Relaxed surfaces of Sr2Br2O (Ibam)

Miller indices refer to the conventional cell with roughly a = 7.0 Å, b = 12.2 Å, c = 6.3 Å. A slab's termination, or an adsorbate's site, needn't be the most stable one. Unless it was free, the lattice is the bulk crystal's, which may come from another functional.

A (010) slab (12 Br, 6 O and 12 Sr atoms), relaxed in r2SCAN:
30
Lattice="6.3433 0 0 0 7.1608 0 0 0 31.1296" pbc="T T F"
Br 3.172 1.049 7.682
Br 0 6.112 7.682
Sr 0 2.191 8.434
Sr 3.172 4.97 8.434
O 1.586 3.58 9.5
O 4.757 3.58 9.5
Sr 3.172 2.226 10.611
Sr 0 4.934 10.611
Br 0 0.991 11.322
Br 3.172 6.17 11.322
Br 3.172 2.586 13.75
Br 0 4.574 13.75
Sr 0 1.34 14.44
Sr 3.172 5.821 14.44
O 1.586 0 15.565
O 4.757 0 15.565
Sr 3.172 1.34 16.69
Sr 0 5.821 16.69
Br 0 2.586 17.38
Br 3.172 4.574 17.38
Br 3.172 0.991 19.807
Br 0 6.17 19.807
Sr 0 2.226 20.519
Sr 3.172 4.934 20.519
O 1.586 3.58 21.63
O 4.757 3.58 21.63
Sr 3.172 2.191 22.695
Sr 0 4.97 22.695
Br 0 1.049 23.447
Br 3.172 6.112 23.447

A (110) slab (12 Br, 6 O and 12 Sr atoms), relaxed in r2SCAN:
30
Lattice="6.3433 0 0 3.1716 7.0388 0 0 0 34.0261" pbc="T T F"
Br 3.172 6.99 7.759
Sr 3.172 0.093 9.146
Br 6.343 4.052 9.413
Sr 3.172 5.388 10.313
O 4.781 6.999 10.891
O 7.906 6.999 10.891
Sr 6.343 1.637 11.366
Br 3.172 2.848 12.123
Sr 6.343 6.742 12.63
Br 6.343 3.851 13.85
Br 3.172 6.8 14.012
Sr 3.172 3.937 15.287
Br 3.172 0.774 15.722
Sr 6.343 1.99 16.435
O 4.756 3.642 17.013
O 7.93 3.642 17.013
Sr 6.343 5.294 17.591
Br 3.172 6.511 18.305
Sr 3.172 3.348 18.739
Br 3.172 0.485 20.014
Br 6.343 3.434 20.176
Sr 6.343 0.543 21.396
Br 3.172 4.437 21.903
Sr 6.343 5.648 22.66
O 1.563 0.286 23.135
O 4.781 0.286 23.135
Sr 3.172 1.897 23.713
Br 6.343 3.233 24.613
Sr 6.343 0.153 24.88
Br 3.172 0.295 26.267

A (130) slab (12 Br, 6 O and 12 Sr atoms), relaxed in r2SCAN with the first 12 atoms held:
30
Lattice="6.3433 0 0 3.1716 12.3329 0 0 0 28.1263" pbc="T T F"
Sr 3.172 6.84 12.187
Sr 3.172 11.871 12.42
Br 6.343 7.606 13.389
Sr 3.172 1.858 13.73
Br 6.343 3.283 13.764
O 1.586 0.14 14.063
O 4.757 0.14 14.063
Br 3.172 9.331 14.362
Sr 6.343 10.756 14.397
Br 3.172 5.008 14.737
Sr 6.343 0.743 15.706
Sr 6.343 5.774 15.939
Br 6.343 5.403 7.723
Sr 3.172 5.728 8.968
Br 3.172 9.229 10.05
Sr 6.343 7.958 10.23
O 4.758 6.217 10.599
O 7.928 6.217 10.599
Br 3.172 2.998 10.695
Sr 6.343 4.545 10.824
Br 6.343 11.026 11.284
Br 3.172 1.588 16.843
Sr 3.172 8.069 17.302
Br 6.343 9.616 17.431
O 4.757 6.397 17.528
O 7.93 6.397 17.528
Sr 3.172 4.656 17.896
Br 6.343 3.385 18.077
Sr 6.343 6.886 19.158
Br 3.172 7.211 20.404

A (211) slab (16 Br, 8 O and 16 Sr atoms), relaxed in r2SCAN:
40
Lattice="7.7204 0 0 0.8124 11.8076 0 0 0 26.141" pbc="T T F"
Br 3.724 1.904 7.971
O 8.013 10.338 7.994
Br 6.252 5.238 8.132
Sr 2.33 11.312 8.056
Sr 7.468 8.239 8.627
Sr 1.007 3.477 8.738
Br 2.271 6.517 8.835
Br 4.666 9.489 8.825
Sr 6.079 0.169 9.229
O 0.512 1.23 9.261
Sr 4.141 4.693 10.604
O 2.014 3.62 10.824
Br 1.055 10.101 11.207
Sr 1.494 1.42 11.478
Br 6.546 7.093 11.471
Sr 3.62 8.41 11.695
Br 6.391 2.821 11.752
Br 4.984 11.613 11.889
O 3.294 6.146 12.272
Sr 1.148 5.181 12.388
Sr 6.67 9.616 13.753
O 4.524 8.651 13.869
Br 2.834 3.184 14.252
Br 0.614 0.168 14.389
Sr 4.198 6.387 14.446
Sr 5.512 1.57 14.663
Br 1.272 7.704 14.67
Br 6.763 4.696 14.934
O 5.804 11.177 15.317
Sr 3.676 10.104 15.537
O 6.494 1.76 16.88
Sr 0.926 2.82 16.912
Br 3.152 5.308 17.316
Br 5.547 8.28 17.306
Sr 6.811 11.32 17.403
Sr 8.07 6.558 17.514
Br 1.566 9.559 18.009
Sr 5.487 3.485 18.085
O 7.525 4.459 18.147
Br 3.281 1.086 18.17
